Relaxed structures from a DFT study of the 180° domain wall on (10-10) in wurtzite Al0.750Y0.250N

They can include metastable forms and reference structures, such as a clean host or a free molecule. Learned potentials proposed many of the starting structures, and made any amorphous part.

The alloy with the wall at one place (81 Al, 108 N and 27 Y atoms), relaxed in r2SCAN+rVV10:
216
Lattice="10.1999 0 0 0 9.8759 0 -0.0554 1.5114 25.5964" pbc="T T T"
N 2.768 2.733 0.818
N 7.948 2.714 0.841
N 2.652 8.676 0.834
N 7.807 8.711 0.824
Al 4.662 2.466 0.939
Al 4.666 8.866 0.93
Al 9.833 2.521 1.007
Al 4.795 5.728 1.029
Y 10.047 8.802 1.005
Al 9.906 5.635 1.134
N 2.922 5.727 1.206
N 7.996 5.747 1.175
N 4.994 0.735 1.699
Y 7.339 0.758 1.735
Y 2.265 0.806 1.782
N 0.295 4.042 1.927
N 5.395 4.047 1.865
Al 2.201 4.167 1.865
Al 7.324 4.161 1.873
N 5.348 7.314 1.925
N 10.139 0.92 1.989
Al 7.29 7.291 1.954
Al 2.27 7.208 2.059
N 0.405 7.019 2.178
N 2.828 4.253 3.601
N 7.964 4.275 3.648
Al 4.706 4.16 3.724
Al 9.832 4.103 3.76
Al 4.768 7.199 3.763
N 7.983 7.272 3.805
N 7.819 0.543 3.917
N 2.632 0.558 3.885
Y 4.83 0.65 3.911
Al 9.744 0.728 3.859
Al 9.876 7.212 3.898
N 2.826 7.325 3.91
N 5.575 8.612 4.571
N 10.117 2.427 4.677
Al 2.235 5.647 4.669
N 5.394 5.652 4.694
Al 7.301 5.712 4.663
Al 7.405 8.796 4.741
Y 2.237 2.501 4.79
Y 7.374 2.519 4.823
N 5.005 2.682 4.831
N 0.29 5.648 4.845
N 0.137 8.898 4.806
Al 2.084 8.916 4.767
N 2.963 5.278 6.415
N 7.837 5.51 6.544
N 2.752 9.004 6.521
Al 4.835 5.449 6.589
Al 9.727 5.624 6.628
Y 4.95 8.707 6.601
Al 4.649 2.464 6.677
Al 9.705 8.841 6.712
N 7.757 8.878 6.701
N 7.85 2.394 6.927
N 2.716 2.266 6.967
Y 9.985 2.314 6.975
N 5.375 0.865 7.204
Y 2.08 7.116 7.399
Al 7.218 0.753 7.502
Al 2.248 0.55 7.595
N 5.32 3.941 7.629
Al 2.272 3.979 7.596
Al 7.23 3.997 7.607
N 0.382 4.345 7.63
Al 7.429 7.083 7.601
N 9.999 7.223 7.641
N 5.431 6.877 7.702
N 0.368 10.167 7.711
Y 5.03 0.705 9.4
N 7.275 0.862 9.351
N 2.256 3.852 9.447
Al 0.367 4.045 9.47
N 7.41 3.998 9.482
N 7.469 7.008 9.505
N 2.104 7.397 9.53
Al 0.47 10.428 9.539
N 2.49 0.631 9.602
Al 5.464 4.021 9.554
Al 5.528 7.048 9.57
Al 0.205 7.285 9.583
N 9.887 2.299 9.928
Al 7.968 2.357 10.163
Al 2.888 2.414 10.408
Al 8.025 5.477 10.436
Y 7.852 8.976 10.426
N 4.791 2.552 10.504
N 4.95 5.56 10.471
N 4.848 8.607 10.523
Al 2.868 8.785 10.483
Y 2.758 5.617 10.62
N 10.031 5.585 10.573
N 10.077 8.94 10.558
N 2.246 2.541 12.127
Y 0.054 2.324 12.174
N 7.573 2.323 12.193
Al 5.482 2.352 12.243
N 7.299 5.33 12.181
Al 5.42 5.505 12.285
N 2.304 8.685 12.268
Al 0.385 8.796 12.4
Al 5.356 8.893 12.389
Al 0.372 5.645 12.54
N 7.217 9.094 12.53
N 2.249 5.604 12.82
N 4.775 3.912 13.079
Al 8.007 3.955 13.218
N 4.922 10.619 13.216
Al 2.851 3.885 13.277
N 9.868 4.13 13.348
Y 7.841 7.142 13.285
N 4.907 7.215 13.279
N 10.054 7.265 13.341
Y 2.712 10.606 13.337
Al 7.896 10.632 13.296
Al 2.923 7.276 13.371
N 9.946 10.332 13.436
N 7.211 1.054 15.02
N 2.181 3.517 15.028
Al 0.237 3.821 15.127
N 7.704 3.987 15.089
N 2.272 7.559 15.112
Al 5.35 10.572 15.131
Y 5.465 3.795 15.156
Al 5.353 7.207 15.18
Al 0.387 7.377 15.166
Al 0.317 10.461 15.286
N 7.245 6.994 15.357
N 2.17 10.477 15.48
N 4.693 5.66 15.919
Y 2.537 5.534 15.98
N 4.878 8.92 16.032
Y 7.793 8.998 16.034
N 9.898 2.207 16.114
Al 8.007 2.4 16.056
Al 8.124 5.516 16.097
N -0.031 5.601 16.058
Al 2.773 2.166 16.23
Al 2.904 8.938 16.191
N 10.018 8.873 16.197
N 4.631 2.032 16.262
N 7.18 2.49 17.766
N 7.471 5.409 17.847
Al 0.357 2.251 17.932
Al 5.293 2.178 18.019
Al 0.369 5.54 17.973
Y 5.234 5.49 18.001
Al 0.465 8.894 17.982
Al 5.259 8.998 17.983
N 2.238 2.291 18.063
N 2.37 8.898 18.06
N 7.113 9.005 18.054
N 2.326 5.511 18.275
N 9.836 3.88 18.613
Al 7.937 3.902 18.772
N 10.151 7.219 18.751
N 4.734 7.437 18.811
Y 7.938 7.227 18.934
Al 2.849 7.269 18.982
N 10.139 10.51 18.975
Al 2.826 10.553 19.006
N 4.728 3.603 19.074
Al 2.861 3.804 19.058
N 4.787 10.523 19.068
Y 7.89 10.71 19.055
Y 0.136 3.842 20.793
Al 5.414 3.754 20.82
N 7.452 3.845 20.761
N 2.345 3.819 20.869
N 2.595 7.276 20.926
Y 5.241 7.356 20.924
Al 0.34 10.544 20.906
N 2.259 10.589 20.853
Y 0.314 7.261 20.953
Al 5.319 10.6 20.99
N 7.559 7.241 21.15
N 7.194 10.57 21.124
N 4.756 5.322 21.555
Al 2.897 5.429 21.683
Al 2.888 2.285 21.847
Al 7.942 5.493 21.847
Al 2.858 9.044 21.805
N 9.779 2.091 21.92
N 4.811 2.297 21.913
Al 7.913 9.004 21.896
N 9.803 9.095 21.864
Al 7.88 2.237 21.95
N 4.687 9.175 22.018
N 9.812 5.522 22.061
N 2.302 5.366 23.507
N 2.112 9.143 23.495
N 7.395 5.304 23.587
Al 0.264 9.037 23.619
N 7.245 9.109 23.615
Al 0.28 2.246 23.69
N 2.197 2.26 23.698
Y 5.227 5.457 23.692
Al 5.381 2.213 23.779
N 7.317 2.302 23.814
Al 0.353 5.454 23.757
Al 5.373 9.035 23.773
N 9.825 10.55 24.448
Al 2.786 3.86 24.548
Al 2.815 10.525 24.518
Al 8.026 3.908 24.576
Y 7.836 7.239 24.586
Al 7.922 10.53 24.554
N 4.674 3.652 24.7
N 9.98 3.862 24.654
N 0.036 7.247 24.713
Y 2.549 7.316 24.652
N 4.986 7.436 24.738
N 4.724 10.539 24.651

The alloy with the wall at one place (81 Al, 108 N and 27 Y atoms), relaxed in r2SCAN+rVV10:
216
Lattice="10.1999 0 0 0 9.8759 0 -0.0554 1.5114 25.5964" pbc="T T T"
N 2.773 2.71 0.825
N 7.946 2.709 0.823
N 2.656 8.644 0.826
N 7.804 8.673 0.803
Al 4.666 2.447 0.937
Al 4.669 8.84 0.921
Al 9.832 2.506 0.988
Y 10.044 8.76 0.986
Al 9.907 5.613 1.135
Al 4.798 5.712 1.055
N 2.929 5.704 1.225
N 7.994 5.727 1.19
N 5.017 0.71 1.664
Y 7.361 0.736 1.701
Y 2.247 0.776 1.763
N 0.301 4.019 1.914
N 5.396 4.017 1.889
Al 2.208 4.143 1.878
Al 7.325 4.139 1.882
N 10.118 0.887 1.954
N 5.345 7.305 1.957
Al 7.288 7.272 1.966
Al 2.274 7.186 2.078
N 0.406 6.993 2.182
N 2.832 4.223 3.621
Al 9.841 4.073 3.743
N 7.969 4.243 3.657
N 2.657 0.492 3.85
Al 9.732 0.688 3.829
Al 4.704 4.12 3.754
Al 4.763 7.175 3.805
N 7.973 7.253 3.817
N 7.797 0.505 3.895
Y 4.848 0.593 3.855
Al 9.871 7.185 3.898
N 2.824 7.294 3.928
N 10.151 2.387 4.61
Al 2.231 5.621 4.695
N 5.406 5.613 4.712
Al 7.319 5.684 4.682
N 5.548 8.589 4.651
Y 2.291 2.432 4.776
Y 7.344 2.483 4.809
N 0.285 5.605 4.838
Al 7.387 8.771 4.768
N 0.131 8.882 4.777
Al 2.083 8.885 4.785
N 4.974 2.601 4.871
N 2.962 5.284 6.434
Al 4.842 5.456 6.594
N 7.855 5.52 6.56
Al 9.766 5.631 6.633
N 2.703 9.023 6.557
Al 4.663 2.423 6.749
Y 4.933 8.786 6.684
Al 9.701 8.832 6.669
N 7.744 8.861 6.717
Y 10.02 2.372 6.849
N 7.862 2.395 6.889
N 2.663 2.237 6.967
N 5.449 0.893 7.469
Y 2.144 7.112 7.496
Al 7.316 0.765 7.598
Al 2.277 3.973 7.625
N 5.367 3.957 7.63
Al 7.26 3.985 7.637
Al 7.344 7.075 7.611
N 10.116 7.24 7.577
Al 2.111 0.541 7.662
N 0.402 4.352 7.724
N 0.225 10.228 7.67
N 5.409 6.903 7.752
N 2.938 3.819 9.35
Al 9.881 0.647 9.421
N 7.923 0.875 9.391
N 7.889 3.995 9.425
Al 9.825 4.104 9.441
N 7.891 6.976 9.412
Y 4.74 0.675 9.542
Al 4.802 3.988 9.457
Al 9.765 7.138 9.463
N 2.888 7.401 9.514
N 2.511 0.59 9.557
Al 4.798 7.157 9.555
N 0.263 2.382 10.033
Al 2.157 2.348 10.224
Al 7.313 2.424 10.332
N 5.437 2.534 10.445
Al 7.238 5.493 10.375
Al 2.076 8.839 10.433
N 0.174 5.628 10.45
N 5.214 5.567 10.534
N 5.36 8.662 10.539
N 0.045 8.859 10.493
Y 7.551 8.891 10.485
Y 2.402 5.547 10.613
N 2.768 2.612 12.057
N 7.974 5.348 12.09
Y 9.929 2.24 12.24
N 7.715 2.304 12.193
Al 4.739 2.518 12.171
N 2.771 8.631 12.179
Al 9.84 5.57 12.269
Al 4.687 8.707 12.279
Al 4.763 5.617 12.511
Al 9.881 8.931 12.48
N 7.997 9.197 12.658
N 2.876 5.607 12.838
Al 7.365 3.91 13.073
N 5.441 3.969 13.11
N 5.049 10.568 13.12
Al 7.065 0.855 13.173
N 0.282 4.12 13.244
N 0.071 7.215 13.246
Al 2.169 3.937 13.29
Y 7.533 7.143 13.281
Al 2.137 7.278 13.286
N 5.28 7.266 13.313
Y 2.591 10.56 13.323
N 0.353 10.366 13.418
N 7.04 1.17 15.006
N 7.865 4.023 14.974
N 2.15 3.534 15.116
Al 0.164 3.859 15.124
N 2.167 7.582 15.112
Al 5.384 7.256 15.221
Al 0.298 7.364 15.21
Al 5.221 10.591 15.208
Y 5.549 3.795 15.284
Al 0.44 10.472 15.288
N 7.323 7.069 15.425
N 2.28 10.495 15.531
Y 2.59 5.564 15.924
N 4.741 5.698 15.928
Y 7.819 9.13 15.942
Al 8.027 2.419 15.992
N 9.897 2.18 16.093
Al 8.154 5.542 16.079
N 10.148 5.618 16.059
N 4.843 8.923 16.055
Al 2.889 8.915 16.204
N 10.015 8.92 16.178
N 4.599 2.076 16.313
Al 2.768 2.204 16.277
N 7.171 2.523 17.707
N 7.436 5.403 17.808
Al 0.347 2.254 17.927
Al 5.29 2.19 18.041
Al 0.393 5.547 17.953
Y 5.206 5.507 18.03
Al 0.453 8.907 17.974
Al 5.274 9.022 17.982
N 7.125 9.07 17.982
N 2.218 2.295 18.097
N 2.356 8.895 18.069
N 2.35 5.52 18.249
N 9.832 3.893 18.59
Al 7.932 3.919 18.743
N 10.139 7.222 18.712
Y 7.921 7.258 18.837
N 4.747 7.467 18.819
Al 2.852 7.28 18.985
N 10.125 10.514 18.971
Al 2.822 10.555 19.01
Y 7.881 10.746 19.032
N 4.722 3.607 19.088
Al 2.854 3.81 19.064
N 4.788 10.532 19.074
N 7.452 3.839 20.744
Y 0.128 3.839 20.779
Al 5.413 3.756 20.827
N 2.338 3.828 20.874
Y 0.286 7.258 20.917
N 2.58 7.272 20.918
Y 5.262 7.358 20.926
Al 0.337 10.543 20.899
N 2.256 10.587 20.855
Al 5.317 10.597 20.992
N 7.583 7.241 21.079
N 7.195 10.565 21.107
N 4.753 5.329 21.551
Al 2.89 5.44 21.685
Al 2.884 2.286 21.845
Al 7.945 5.5 21.821
Al 2.851 9.033 21.8
N 9.778 2.09 21.911
Al 7.879 2.231 21.939
N 4.81 2.296 21.914
Al 7.92 8.996 21.869
N 9.809 9.089 21.854
N 9.816 5.522 22.049
N 4.682 9.168 22.016
N 2.307 5.37 23.515
N 2.113 9.132 23.493
N 7.393 5.314 23.564
Al 0.265 9.026 23.607
N 7.245 9.091 23.589
Al 0.278 2.241 23.682
N 2.197 2.255 23.699
Al 0.354 5.456 23.747
Y 5.221 5.46 23.691
Al 5.38 2.208 23.777
N 7.316 2.296 23.805
Al 5.373 9.025 23.769
N 9.823 10.541 24.432
Al 2.787 3.856 24.549
Al 2.817 10.514 24.511
Al 7.922 10.513 24.534
Al 8.024 3.912 24.556
N 9.979 3.861 24.637
Y 7.827 7.237 24.601
N 4.726 10.528 24.643
N 4.676 3.651 24.694
N 0.032 7.244 24.714
Y 2.547 7.317 24.672
N 4.995 7.433 24.759

The alloy with the wall at one place (81 Al, 108 N and 27 Y atoms), relaxed in r2SCAN+rVV10:
216
Lattice="10.1999 0 0 0 9.8759 0 -0.0554 1.5114 25.5964" pbc="T T T"
N 2.772 2.721 0.821
N 7.948 2.717 0.843
N 2.655 8.648 0.825
N 7.804 8.683 0.825
Al 4.666 2.459 0.932
Al 4.667 8.845 0.92
Al 9.831 2.513 1.002
Y 10.04 8.768 1.004
Al 9.908 5.62 1.143
Al 4.795 5.715 1.052
N 2.926 5.712 1.222
N 7.995 5.734 1.203
N 5.012 0.718 1.659
Y 7.355 0.746 1.711
Y 2.249 0.784 1.753
N 0.3 4.027 1.923
N 5.394 4.026 1.889
Al 7.323 4.147 1.893
Al 2.206 4.152 1.876
N 10.123 0.897 1.964
N 5.343 7.309 1.952
Al 7.286 7.278 1.974
Al 2.273 7.192 2.076
N 0.407 6.997 2.189
N 2.83 4.236 3.617
Al 4.702 4.133 3.747
Al 9.837 4.082 3.749
N 7.966 4.251 3.666
N 2.654 0.501 3.841
Y 4.843 0.607 3.85
Al 9.731 0.699 3.834
Al 4.761 7.183 3.797
N 7.973 7.259 3.822
N 7.799 0.517 3.903
Al 9.869 7.191 3.902
N 2.823 7.303 3.926
N 10.148 2.398 4.616
N 5.55 8.6 4.633
Al 2.229 5.631 4.69
N 5.404 5.624 4.707
Al 7.316 5.693 4.686
Y 2.283 2.442 4.762
Y 7.341 2.492 4.817
N 0.283 5.613 4.845
Al 7.388 8.78 4.766
N 0.129 8.888 4.777
Al 2.08 8.896 4.775
N 4.971 2.616 4.858
N 2.958 5.296 6.427
N 2.702 9.038 6.545
Al 4.839 5.469 6.584
N 7.851 5.528 6.565
Al 9.76 5.643 6.638
Al 4.659 2.44 6.727
Y 4.933 8.796 6.66
Al 9.694 8.838 6.668
N 7.74 8.866 6.716
N 7.868 2.413 6.896
Y 10.021 2.388 6.855
N 2.656 2.249 6.953
N 5.458 0.907 7.422
Y 2.136 7.128 7.479
Al 2.097 0.551 7.642
Al 7.322 0.775 7.59
Al 2.274 3.986 7.613
N 5.365 3.969 7.615
Al 7.256 3.996 7.645
Al 7.338 7.081 7.61
N 10.111 7.249 7.583
N 0.399 4.372 7.738
N 5.401 6.92 7.734
N 0.214 10.238 7.661
N 2.939 3.822 9.33
Al 9.873 0.648 9.419
N 7.924 0.881 9.384
Al 4.799 3.997 9.436
N 7.875 3.999 9.445
Al 9.806 4.11 9.447
N 7.885 6.969 9.411
N 2.49 0.599 9.53
Y 4.717 0.686 9.477
Al 9.757 7.139 9.474
Al 4.78 7.176 9.528
N 2.871 7.409 9.5
N 0.249 2.39 10.022
Al 2.142 2.355 10.197
Al 7.301 2.413 10.337
N 5.425 2.519 10.401
Al 7.245 5.501 10.399
Al 2.061 8.852 10.413
N 0.139 5.62 10.492
N 5.215 5.591 10.487
N 5.332 8.696 10.505
N 0.043 8.847 10.482
Y 7.53 8.89 10.464
Y 2.362 5.549 10.575
N 2.732 2.628 12.017
Al 4.746 2.498 12.123
N 7.701 2.296 12.206
Y 9.915 2.297 12.23
N 7.967 5.375 12.151
N 2.747 8.684 12.158
Al 4.664 8.773 12.241
Al 9.841 5.598 12.337
Al 4.73 5.652 12.398
Al 9.884 8.897 12.472
N 7.998 9.112 12.61
N 2.846 5.624 12.782
N 5.441 4.012 12.942
Al 7.306 3.903 13.097
N 5.19 7.301 13.248
N 5.118 10.613 13.219
Al 7.204 0.81 13.257
Al 2.151 3.959 13.284
Y 7.392 7.143 13.337
N 0.154 7.222 13.308
Al 2.136 7.308 13.295
Y 2.519 10.6 13.286
N 0.251 4.128 13.379
N 0.333 10.388 13.371
N 8.008 1.001 14.964
N 2.732 3.546 14.996
Y 4.927 3.736 15.01
N 7.748 3.95 15.058
Al 4.646 7.414 15.062
N 2.735 7.589 15.052
Al 9.883 10.604 15.115
Al 9.798 3.974 15.19
Al 9.915 7.171 15.26
Al 4.696 10.466 15.296
N 8.064 6.989 15.403
N 2.836 10.535 15.489
N 5.178 5.768 15.822
Y 2.447 5.561 15.906
Al 7.211 5.509 16.05
N 5.238 8.879 16.033
Y 7.501 8.994 16.041
Al 2.145 2.229 16.14
N 0.203 2.307 16.054
Al 7.343 2.332 16.061
N 0.239 5.537 16.081
N 0.126 8.942 16.106
Al 2.16 8.97 16.142
N 5.456 1.989 16.205
N 7.36 2.382 17.936
N 7.23 5.296 17.882
Al 0.307 2.285 17.975
Al 0.428 5.518 17.954
Y 5.023 5.482 18.032
Al 0.387 8.913 18.037
Al 5.268 8.958 17.974
Al 5.432 2.14 18.078
N 2.224 2.28 18.057
N 2.276 8.91 18.063
N 7.14 8.894 18.145
N 2.416 5.492 18.23
N 9.835 3.937 18.642
N 10.155 7.192 18.72
Al 7.936 3.883 18.808
N 4.656 7.456 18.809
Y 7.94 7.077 18.882
Al 2.792 7.301 18.975
Al 2.829 10.549 18.967
N 4.791 10.492 19.044
N 10.143 10.531 19.003
N 4.738 3.537 19.079
Al 2.863 3.746 19.058
Y 7.926 10.583 19.154
Al 5.423 3.751 20.822
Y 0.127 3.851 20.82
N 7.457 3.853 20.799
N 2.274 10.59 20.844
N 2.338 3.821 20.862
Y 0.265 7.263 20.946
N 2.546 7.274 20.914
Y 5.265 7.37 20.885
Al 0.361 10.554 20.928
Al 5.299 10.595 21.003
N 7.584 7.235 21.124
N 7.163 10.569 21.192
N 4.748 5.338 21.511
Al 2.885 5.445 21.663
Al 2.886 2.287 21.846
Al 2.845 9.028 21.796
N 9.778 2.09 21.932
N 4.803 2.301 21.921
Al 7.937 5.495 21.861
Al 7.905 8.988 21.913
N 9.797 9.104 21.866
Al 7.874 2.24 21.972
N 4.675 9.152 22.019
N 9.807 5.531 22.083
N 2.311 5.373 23.505
N 2.105 9.137 23.49
N 7.374 5.308 23.595
Al 0.258 9.031 23.622
N 7.241 9.085 23.629
Al 0.275 2.243 23.701
N 2.194 2.259 23.703
Y 5.204 5.467 23.666
Al 5.38 2.212 23.784
N 7.314 2.299 23.837
Al 0.358 5.46 23.768
Al 5.369 9.02 23.773
Al 2.787 3.862 24.546
Al 2.813 10.516 24.51
N 9.82 10.543 24.451
Al 8.017 3.914 24.581
Y 7.82 7.227 24.618
N 4.722 10.529 24.642
Al 7.918 10.515 24.558
N 4.675 3.662 24.69
N 9.978 3.865 24.654
N 0.032 7.246 24.726
Y 2.548 7.321 24.669
N 4.987 7.428 24.759
